Relaxed structures: amorphous Sb41As27Te32

A learned potential made each cell by melting and quenching, and DFT then relaxed it at 0 K.

A cell of the glass, with its volume free (27 As, 41 Sb and 32 Te atoms), relaxed in r2SCAN+rVV10:
100
Lattice="14.7162 0 0 0 14.7162 0 0 0 14.7162" pbc="T T T"
Te 2.137 9.808 0.047
Sb 0.615 12.328 0.012
Sb 0.638 5.086 0.075
Sb 9.885 9.302 0.338
Te 12.975 3.841 0.964
Sb 2.555 3.123 1.194
As 11.12 11.482 1.283
Sb 11.307 7.033 1.532
As 4.864 11.893 1.516
Sb 4.917 1.016 1.701
As 13.523 11.02 1.683
Te 6.949 13.549 1.932
Te 2.884 13.491 2.163
Te 6.536 3.741 2.331
Sb 12.352 0.788 2.442
As 9.63 0.383 2.506
Sb 9.375 3.045 2.628
Te 1.046 6.704 2.584
Sb 6.868 7.155 2.711
Te 0.921 1.503 2.784
Sb 3.501 5.232 2.916
As 4.019 8.759 3.197
Te 7.546 9.929 3.19
Sb 13.804 13.046 3.421
Te 9.5 6.522 3.624
As 1.737 9.631 3.599
As 5.146 10.856 3.75
Sb 13.565 4.97 4.038
Te 13.207 8.608 4.501
Sb 10.651 9.885 4.664
Sb 7.351 13.231 4.919
As 9.565 0.147 4.989
Te 11.99 2.683 5.114
Te 1.788 11.823 5.213
Sb 0.487 2.954 5.313
As 6.367 6.183 5.302
Te 11.777 12.461 5.292
Te 3.168 4.093 5.449
Te 8.344 2.531 5.537
Sb 5.907 0.944 5.646
As 1.305 8.27 5.645
Sb 4.074 7.553 5.695
As 13.534 6.502 6.276
As 7.624 7.994 6.462
As 11.194 5.912 6.783
Sb 2.744 0.628 6.887
Te 5.585 9.624 6.995
As 1.607 10.112 7.213
Sb 13.595 10.473 7.315
Te 14.69 14.292 7.351
Te 10.334 9.917 7.497
Te 4.154 13.025 7.686
Sb 12.072 3.689 8.021
As 7.897 12.88 7.987
Te 0.091 4.411 8.107
Sb 5.9 4.797 8.219
Sb 10.96 0.474 8.42
Sb 6.254 0.231 8.454
Te 3.738 6.399 8.793
Te 7.883 6.803 8.842
Sb 11.026 7.439 9.005
As 13.5 12.569 9.037
As 2.962 1.952 9.182
Te 8.782 2.1 9.3
Te 13.842 8.368 9.34
Sb 0.246 1.497 9.648
Sb 6.306 11.384 9.588
As 9.717 13.114 9.576
As 0.828 12.146 10.368
As 3.449 0.081 10.755
Te 11.435 4.837 10.808
Te 3.815 9.431 10.787
Te 12.29 0.407 10.916
Te 6.238 3.729 10.922
Sb 8.317 9.82 11.038
Sb 14.036 5.822 11.251
Sb 8.834 0.081 11.458
Sb 3.533 4.245 11.469
As 1.103 14.329 11.474
Sb 11.76 11.188 11.563
Sb 6.338 13.284 11.919
Sb 6.245 7.968 12.078
Te 0.335 3.253 12.329
Sb 0.722 8.803 12.315
As 14.321 11.226 12.348
Sb 11.215 8.55 12.601
Sb 3.398 1.637 12.953
Sb 4.015 11.179 12.965
Sb 12.261 2.621 13.101
As 7.829 11.346 13.234
As 13.511 7.354 13.512
Sb 10.699 12.866 13.761
As 5.742 0.958 13.923
Sb 10.008 5.72 13.947
Te 3.951 5.909 13.856
As 6.02 9.804 14.085
Sb 6.408 4.365 14.193
Te 9.38 2.903 14.329
As 7.623 6.757 14.403
Te 12.95 14.617 14.426

A cell of the glass, with its volume free (27 As, 41 Sb and 32 Te atoms), relaxed in r2SCAN+rVV10:
100
Lattice="14.6046 0 0 0 14.6046 0 0 0 14.6046" pbc="T T T"
Sb 1.11 5.091 0.066
Sb 12.021 13.419 0.259
As 6.362 13.769 0.319
Sb 1.076 0.513 0.38
Sb 4.389 2.678 0.621
Sb 11.731 5.124 0.698
As 4.405 6.154 0.764
Sb 9.37 1.96 0.948
Sb 8.19 7.75 0.911
Te 5.135 10.256 1.207
Sb 11.674 10.705 1.257
As 8.081 12.642 1.695
Te 1.136 8.668 1.83
As 10.025 14.166 1.912
As 5.962 0.957 2.039
Sb 6.769 5.505 2.017
Te 14.06 4.779 2.437
Sb 3.825 8.055 2.603
Te 2.164 1.952 2.837
Te 10.381 7.617 2.777
Te 0.939 12.261 2.769
As 3.917 14.394 2.934
Te 13.042 0.699 3.045
Te 10.068 3.737 3.109
As 4.897 11.876 3.268
Sb 8.409 10.176 3.835
Te 2.598 5.31 4.064
As 6.521 7.167 4.118
Sb 11.128 11.148 4.069
Sb 14.303 7.826 4.24
As 2.767 11.029 4.248
Te 5.576 3.212 4.446
Sb 0.727 14.53 4.481
Sb 10.9 13.992 4.702
Sb 12.511 3.416 4.791
Te 7.759 14.484 4.794
Sb 8.979 6.395 5.12
As 6.464 11.459 5.223
As 4.402 14.298 5.423
Sb 8.124 2.54 5.537
As 1.813 7.169 5.741
Sb 5.06 5.632 5.794
Te 14.13 10.181 5.923
As 5.257 9.482 6.032
Te 12.204 6.008 6.192
As 8.964 8.888 6.19
As 2.717 12.585 6.164
Te 0.685 2.823 6.261
Sb 3.613 1.79 6.944
Te 13.171 13.402 6.903
Sb 11.223 2.322 7.338
As 9.309 13.298 7.263
As 4.023 11.012 7.627
Sb 0.64 5.554 7.726
As 6.99 8.72 7.714
Sb 11.237 9.247 7.763
Te 7.268 6.001 7.884
As 1.188 9.597 7.861
As 7.637 11.587 7.992
Te 6.923 2.321 8.078
As 5.558 12.87 8.275
Sb 13.8 1.588 8.57
Sb 11.372 12.076 8.595
Sb 11.021 4.896 8.703
Sb 3.318 4.94 8.899
Te 2.738 0.242 9.048
Sb 9.257 0.851 9.095
Te 4.097 7.578 9.443
Te 14.419 7.866 9.431
Sb 0.673 11.778 9.516
Sb 9.262 8.759 9.896
Sb 13.561 4.229 10.059
As 8.603 11.347 10.295
Te 12.002 0.255 10.794
Te 6.495 0.482 10.9
Te 9.336 3.425 10.949
Sb 4.815 12.77 10.855
As 2.644 10.639 10.966
Te 13.014 10.862 11.066
As 5.73 4.108 11.39
Sb 1.944 8.071 11.417
Sb 6.676 6.678 11.496
As 1.926 2.163 11.742
As 11.75 2.709 11.675
Sb 3.091 4.584 11.778
Te 6.541 10.661 11.754
Te 10.782 8.308 12.229
Te 0.444 13.671 12.341
Te 10.166 12.774 12.765
Te 13.513 6.08 13.207
Sb 8.027 0.496 13.28
Sb 9.147 6.179 13.306
Te 14.413 9.648 13.304
Sb 3.485 0.67 13.384
Sb 1.93 11.55 13.397
Te 4.98 7.889 13.476
As 0.331 2.704 13.636
Te 6.745 3.394 13.736
Sb 12.055 2.368 14.355
Sb 9.035 10.829 14.548

A cell of the glass, with its volume free (27 As, 41 Sb and 32 Te atoms), relaxed in r2SCAN+rVV10:
100
Lattice="14.7287 0 0 0 14.7287 0 0 0 14.7287" pbc="T T T"
Sb 8.412 5.893 0.231
Sb 9.825 8.927 0.195
As 6.48 10.594 0.367
Te 9.905 11.75 0.447
Sb 6.787 3.559 0.761
Sb 4.301 9.116 0.781
Sb 4.791 0.385 0.913
As 11.408 1.57 1.471
Sb 2.488 13.602 1.806
Sb 9.205 0.076 1.94
Te 0.375 2.799 2.039
Te 13.552 12.774 1.952
Te 10.669 4.006 2.067
Sb 13.672 5.333 2.283
Te 12.29 8.336 2.256
As 5.981 7.689 2.489
Sb 5.168 5.063 2.605
Te 1.446 6.879 2.553
Sb 0.203 9.411 2.587
Te 6.75 12.019 2.574
Te 3.776 2.223 2.976
As 3.19 9.95 3.048
Sb 11.468 11.645 3.521
Sb 8.202 8.773 3.662
Sb 12.733 1.18 3.83
Sb 4.184 12.308 3.773
Te 8.185 1.994 3.864
As 4.393 8.237 4.358
Sb 5.73 0.68 4.488
Sb 9.265 6.215 4.464
Sb 6.865 4.661 4.945
As 13.641 5.006 4.949
Te 0.647 12.943 5.028
As 11.727 3.395 5.169
Sb 12.278 7.34 5.24
Te 10.911 13.959 5.155
Te 14.549 8.971 5.614
Sb 1.147 2.772 5.817
Sb 6.356 9.416 5.811
Te 2.952 4.894 6.009
Sb 13.032 11.559 5.975
As 2.879 0.807 6.351
Te 6.608 13.135 6.796
Te 6.103 6.82 6.897
Te 9.938 10.09 7.094
Te 2.741 10.237 7.148
Sb 6.587 1.181 7.272
As 12.45 2.167 7.275
As 1.173 14.062 7.331
Sb 9.289 6.671 7.382
As 8.736 4.031 7.756
Te 12.121 6.552 8.103
Sb 4.578 4.114 8.181
Te 14.647 3.298 8.292
Sb 3.209 12.666 8.528
As 0.519 10.08 8.62
Sb 4.025 1.343 8.684
Te 9.892 0.425 8.76
As 10.697 3.018 8.854
As 0.866 7.668 9.083
Sb 11.656 9.38 9.15
Sb 8.117 12.436 9.161
Sb 3.517 7.769 9.461
Te 6.242 10.327 9.849
Sb 7.86 5.183 10.049
Te 13.783 13.253 10.066
Te 3.119 5.089 10.378
Sb 1.469 11.646 10.654
As 6.644 14.031 10.865
Sb 0.404 0.876 10.998
Te 7.228 2.598 11.071
As 10.345 5.584 11.085
Te 10.442 11.508 11.108
As 14.407 7.776 11.217
As 10.223 8.059 11.217
Te 12.714 2.259 11.254
As 5.022 12.185 11.31
Sb 10.946 14.702 11.366
As 13.793 5.418 11.695
Te 3.452 9.193 11.877
Sb 13.129 11.158 12.365
Sb 8.197 9.379 12.535
Sb 1.058 3.806 12.708
Sb 9.379 2.042 12.816
Te 6.618 7.015 13.039
As 7.86 13.281 12.956
As 11.777 8.633 13.076
Te 3.734 1.321 13.217
Sb 5.024 3.899 13.195
Sb 1.328 8.024 13.354
As 10.406 4.828 13.461
As 5.654 12.491 13.747
Te 0.27 0.12 13.861
Sb 12.632 6.263 13.987
Sb 12.2 13.259 14.19
As 7.785 0.605 14.376
As 14.024 2.521 14.401
Te 2.505 11.639 14.426
As 0.262 10.241 14.509
Te 2.807 5.026 14.601

A cell of the glass, with its volume free (27 As, 41 Sb and 32 Te atoms), relaxed in r2SCAN+rVV10:
100
Lattice="14.6775 0 0 0 14.6775 0 0 0 14.6775" pbc="T T T"
As 4.514 1.396 0.14
As 6.389 10.399 0.345
As 10.341 14.525 0.646
As 12.257 12.947 0.821
Sb 7.067 1.841 0.926
Te 9.504 7.314 0.991
Te 1.379 14.273 1.355
As 5.962 6.956 1.517
Sb 7.657 13.74 1.53
Sb 11.911 8.654 1.623
Te 0.318 10.144 1.748
Te 14.332 3.371 1.766
Sb 3.696 3.938 1.843
Sb 0.156 6.122 1.898
As 3.753 7.964 1.98
Te 10.077 3.813 2.119
Sb 2.635 11.809 2.378
Sb 11.353 1.356 2.635
Sb 7.711 8.672 2.743
As 5.984 4.937 2.932
Te 5.058 13.859 2.961
Te 10.822 10.744 3.244
As 12.921 7.107 3.579
As 2.067 5.836 3.773
Sb 13.652 11.726 3.859
Sb 1.042 0.573 3.975
Te 4.325 9.603 3.965
Te 3.297 2.286 4.369
Sb 11.321 5.109 4.4
Te 7.226 2.106 4.454
Sb 13.556 3.148 4.472
Te 8.532 6.889 4.915
Te 1.8 12.67 5.009
Sb 8.476 12.948 5.044
Sb 9.842 0.844 5.134
As 1.303 7.971 5.088
Te 4.864 5.425 5.285
As 1.234 4.119 5.449
Sb 11.299 8.847 5.624
Te 12.445 14.044 5.62
Sb 6.007 14.352 5.58
Sb 5.955 8.032 6.022
Te 13.775 10.18 6.235
As 0.131 6.261 6.492
Sb 7.6 4.017 6.612
As 3.01 7.916 6.893
Sb 10.341 3.372 7.245
Te 5.353 11.14 7.18
Te 9.108 9.922 7.277
Te 12.339 6.647 7.45
Te 0.834 0.601 7.51
As 13.122 1.898 7.595
As 8.902 12.534 7.651
Sb 11.558 12.746 7.935
Sb 2.761 10.412 7.98
Te 6.158 2.351 8.433
Te 3.246 4.374 8.37
As 1.634 6.509 8.449
Sb 9.271 6.79 9.13
Sb 6.728 8.179 9.07
Sb 14.025 3.885 9.24
As 7.999 0.714 9.355
Sb 2.55 1.787 9.414
Sb 11.993 0.409 9.588
As 9.948 2.24 9.611
As 14.358 8.628 9.78
Te 14.476 12.417 9.99
Te 4.263 13.169 10.042
As 3.454 9.156 10.29
Sb 12.267 10.293 10.346
Sb 11.633 4.806 10.527
Sb 7.867 4.653 10.589
Sb 7.15 10.562 10.738
Te 5.673 6.388 10.991
Sb 0.23 1.924 11.147
As 13.643 6.726 11.2
Te 10.306 8.125 11.387
As 1.323 9.515 11.491
As 4.624 10.98 11.482
Sb 1.533 5.86 11.656
Sb 6.743 0.767 11.794
Te 10.109 12.81 11.825
Sb 2.812 14.255 12.215
Sb 4.374 2.509 12.368
Sb 0.711 12.119 12.603
Sb 11.006 0.719 12.808
As 13.032 10.214 12.889
Te 7.78 9.17 13.152
As 8.461 2.029 13.348
Te 1.127 3.588 13.262
Te 11.642 4.188 13.291
Sb 8.757 4.701 13.374
As 13.137 7.779 13.411
Sb 6.634 12.794 13.646
Sb 1.176 7.861 13.715
Te 13.628 14.418 13.733
Te 5.275 4.757 13.918
Sb 10.8 11.167 14.062
As 4.218 13.61 14.406
Te 3.922 9.609 14.556

A cell of the glass, with its volume free (27 As, 41 Sb and 32 Te atoms), relaxed in r2SCAN+rVV10:
100
Lattice="14.7132 0 0 0 14.7132 0 0 0 14.7132" pbc="T T T"
Sb 3.104 4.487 0.006
Te 2.082 13.264 0.246
As 8.817 11.163 0.289
Sb 12.85 12.109 0.251
Sb 12.437 1.417 0.388
As 3.084 8.241 0.544
Sb 0.665 10.744 0.633
Sb 8.135 2.754 0.651
Sb 11.093 9.763 0.72
As 7.238 0.176 0.885
Sb 13.665 4.133 0.922
Te 9.716 6.228 1.005
Te 4.989 11.342 1.183
Te 4.075 1.712 1.257
Sb 5.091 6.601 1.414
Te 13.99 7.848 1.506
Sb 9.334 13.361 1.724
Sb 7.257 9.981 2.111
As 13.24 14.089 2.111
As 0.967 14.661 2.176
Sb 10.391 2.181 2.372
As 11.424 4.693 2.36
As 0.785 10.961 3.311
Sb 2.01 8.332 3.645
Sb 5.061 14.364 3.642
Te 6.811 3.513 3.651
Te 0.096 4.815 3.792
As 2.047 13.039 3.779
As 7.432 0.98 3.865
Te 3.431 5.707 3.944
Sb 12.498 7.513 3.93
Te 7.765 12.298 3.894
Te 9.159 7.302 3.997
Te 11.171 10.045 4.093
Sb 5.702 7.432 4.193
Te 13.196 1.491 4.388
Sb 13.281 11.86 4.569
Te 3.389 1.852 4.664
Te 4.131 9.687 4.984
Sb 9.734 4.741 5.198
Sb 11.364 14.509 5.687
Te 0.08 8.007 5.852
As 0.848 13.6 5.909
Sb 0.277 3.16 6.019
As 9.919 1.985 6.442
Sb 7.539 0.724 6.526
Te 4.861 13.34 6.467
Sb 5.88 3.082 6.625
As 13.952 10.359 6.724
Sb 11.764 6.056 6.9
Sb 2.803 0.44 7.011
As 8.563 8.419 7.108
As 7.936 4.766 7.216
Sb 7.01 10.587 7.152
Sb 1.702 11.379 7.174
As 6.624 6.877 7.31
Te 2.251 5.41 7.649
As 12.995 3.81 7.728
As 9.112 12.214 7.715
Te 12.727 13.637 8.002
Te 10.915 10.734 8.889
Sb 10.49 2.164 9.025
Sb 14.318 1.196 9.173
Sb 14.631 5.315 9.283
As 10.957 6.392 9.432
Te 5.76 2.155 9.499
Sb 8.985 4.591 9.666
Sb 9.246 8.48 9.692
Te 5.84 10.349 9.763
Sb 0.366 11.833 9.826
As 8.064 13.237 9.755
Te 6.415 6.954 9.94
Sb 2.54 8.737 9.899
Te 14.378 8.644 10.118
As 5.618 12.997 10.064
Sb 4.002 4.997 10.223
Te 1.696 14.339 10.44
Sb 8.216 1.142 10.529
Sb 1.593 3.295 10.488
As 11.734 13.734 11.116
As 12.807 1.28 11.386
Te 2.462 11.011 11.591
As 3.624 7.196 11.817
Sb 8.561 11.699 11.984
As 13.445 12.31 12.28
As 6.043 12.627 12.549
Te 11.183 9.119 12.611
Te 12.987 5.263 12.803
Te 5.222 3.938 12.893
Sb 10.203 5.643 12.924
Sb 14.666 14.652 12.873
Sb 13.832 8.111 12.958
As 6.811 0.183 13.144
Te 9.993 2.784 13.072
Te 10.017 13.918 13.099
Sb 4.313 1.178 13.24
Te 1.119 2.956 13.239
As 1.979 6.739 13.554
Sb 4.769 9.577 13.625
Te 7.029 7.981 14.235

A cell of the glass, with its volume free (27 As, 41 Sb and 32 Te atoms), relaxed in r2SCAN+rVV10:
100
Lattice="14.667 0 0 0 14.667 0 0 0 14.667" pbc="T T T"
As 0.546 6.023 0.121
Te 8.652 1.535 0.161
As 14.167 2.598 0.259
Te 8.546 10.307 0.299
Sb 13.286 13.662 0.402
As 4.18 10.063 0.549
Te 7.723 5.352 0.603
As 5.919 8.363 0.965
As 7.886 12.728 1.035
Te 5.425 2.26 1.29
Sb 11.805 11.33 1.308
As 2.645 3.457 1.441
Te 0.964 12.477 1.53
As 0.325 4.36 1.896
Sb 3.705 7.134 1.945
Sb 11.357 5.091 2.157
Te 10.697 7.825 2.191
Sb 10.13 13.365 2.486
Te 0.178 8.512 2.574
As 4.308 11.481 2.591
Te 1.794 0.095 2.928
Sb 8.761 3.96 2.883
Sb 5.257 4.974 3.016
As 6.647 12.089 3.064
Sb 13.82 11.022 3.477
Te 12.228 2.011 3.712
Sb 6.019 14.595 3.847
Sb 7.363 9.534 4.149
As 4.615 9.568 4.146
Te 7.398 6.002 4.506
Sb 12.632 5.633 4.742
Te 9.779 11.717 4.74
As 8.346 0.839 4.847
Te 3.639 3.389 4.827
Sb 1.636 7.536 4.864
Sb 12.535 14.095 4.852
Sb 10.536 7.573 5.072
Sb 1.039 4.638 5.231
Sb 0.378 0.81 5.382
Te 1.767 11.166 5.619
Te 12.371 9.591 5.96
Sb 11.679 3.371 6.199
Te 4.974 13.77 6.348
Sb 4.542 10.927 6.536
Sb 6.928 2.462 6.636
Te 4.588 7.241 6.604
Sb 8.695 13.602 6.72
As 1.16 13.358 6.935
Sb 14.327 7.726 7.037
Te 7.633 9.903 6.971
As 11.13 0.091 7.074
Te 8.665 4.662 7.351
Sb 4.208 4.505 7.552
As 13.78 12.097 7.639
As 1.63 5.233 7.81
Te 13.688 2.024 7.979
Sb 6.791 7.318 8.483
Sb 1.681 9.254 8.51
Te 3.12 1.731 8.649
As 10.607 7.38 8.558
Te 7.693 1.093 8.933
As 12.187 13.497 8.928
Te 12.165 5.33 9.022
As 1.032 3.244 9.202
Sb 10.475 11.413 9.33
Sb 10.123 3.283 9.431
Te 4.441 12.758 9.473
Sb 12.351 9.181 9.622
Sb 1.764 13.627 9.622
As 0.238 11.216 9.658
Te 5.164 9.199 10.024
Te 5.452 5.254 10.387
Te 1.041 7.448 10.716
Sb 9.078 7.572 10.754
Sb 8.932 4.741 11.614
Te 7.884 13.571 11.602
Sb 3.202 10.967 11.724
Sb 4.645 0.698 11.892
Te 13.742 1.05 11.886
As 4.56 7.303 11.851
As 11.205 11.468 11.873
As 11.128 1.015 11.992
Sb 7.424 1.835 12.177
Te 2.712 2.822 12.296
Sb 11.275 8.825 12.354
Sb 7.165 10.187 12.391
Sb 13.847 12.502 12.451
Te 1.97 13.376 12.723
Sb 14.086 4.357 12.914
Sb 1.872 8.639 13.112
As 6.578 7.698 13.295
Sb 10.055 13.449 13.326
As 5.127 11.54 13.497
Sb 11.16 4.741 13.557
As 5.874 3.924 14.01
Te 14.207 9.983 13.952
As 11.127 2.129 14.189
Sb 3.246 5.388 14.295
As 1.821 1.718 14.531
Te 4.864 14.474 14.601
